Relaxed surfaces of BaTcO3 (P63/mmc)

Miller indices refer to the conventional cell with roughly a = 5.8 Å, c = 9.6 Å. A slab's termination, or an adsorbate's site, needn't be the most stable one. Unless it was free, the lattice is the bulk crystal's, which may come from another functional.

A (10-12) slab (12 Ba, 36 O and 12 Tc atoms, net moment 2 μB), relaxed in r2SCAN:
60
Lattice="5.7976 0 0 0 13.8204 0 0 0 26.1492" pbc="T T F"
O 2.881 1.243 7.476
Tc 2.931 2.903 8.09
O 4.674 8.38 8.185
O 4.332 4.219 8.528
O 1.591 4.276 8.554
O 3.028 10.547 9.108
Ba 0.026 10.626 9.093
Tc 3.234 8.506 9.339
Ba 0.106 6.451 9.563
O 3.038 6.565 9.675
O 5.726 13.373 9.67
Ba 2.923 13.533 9.759
Tc 2.983 4.601 9.946
O 2.951 2.505 10.007
Ba 0.049 2.451 10.206
O 1.514 8.85 10.565
O 4.26 8.837 10.919
Tc 2.831 10.258 11.11
O 4.452 4.658 11.323
O 1.401 11.613 11.297
O 1.543 4.697 11.374
O 4.3 11.63 11.428
Tc 5.776 13.002 11.573
O 1.387 0.61 11.905
O 4.442 0.65 11.977
O 0.051 6.853 12.507
Ba 2.9 6.944 12.499
Tc 0.061 4.87 12.725
O 0.08 2.885 13.061
Ba 2.96 2.892 13.082
O 2.717 9.788 13.076
Ba 5.769 9.79 13.077
Tc 0.059 0.903 13.412
Ba 2.9 12.647 13.651
O 0.048 12.742 13.651
O 4.444 5.115 14.168
O 1.39 5.152 14.238
Tc 5.78 6.581 14.581
O 4.304 7.951 14.734
O 1.543 1.085 14.767
O 4.448 1.132 14.815
O 1.405 7.966 14.863
Tc 2.832 9.324 15.05
O 4.258 10.749 15.232
O 1.515 10.735 15.581
Ba 0.051 3.316 15.946
O 2.943 3.234 16.145
Tc 2.979 1.19 16.184
Ba 2.928 6 16.368
O 5.732 6.195 16.483
O 3.045 13.03 16.478
Ba 0.107 13.125 16.561
Tc 3.235 11.09 16.813
O 3.027 9.044 17.047
Ba 0.022 8.958 17.055
O 1.553 1.477 17.622
O 4.374 1.524 17.653
O 4.674 11.21 17.966
Tc 2.941 2.707 18.103
O 2.925 4.383 18.584
